Relaxed crystal structures

NdPtSi (I41md), relaxed in r2SCAN:
{"group": "I4_1md", "cell": {"a": 4.218, "c": 14.387}, "sites": [["Nd", "4a", 0, 0, 0], ["Pt", "4a", 0, 0, 0.4119], ["Si", "4a", 0, 0, 0.5804]]}

ErPt2Si2 (I4/mmm), relaxed in r2SCAN:
{"group": "I4/mmm", "cell": {"a": 4.152, "c": 9.785}, "sites": [["Er", "2a", 0, 0, 0], ["Pt", "4d", 0, 0.5, 0.25], ["Si", "4e", 0, 0, 0.3823]]}

CePtSi (I41md), relaxed in r2SCAN:
{"group": "I4_1md", "cell": {"a": 4.195, "c": 14.568}, "sites": [["Ce", "4a", 0, 0, 0], ["Pt", "4a", 0, 0, 0.4127], ["Si", "4a", 0, 0, 0.5798]]}
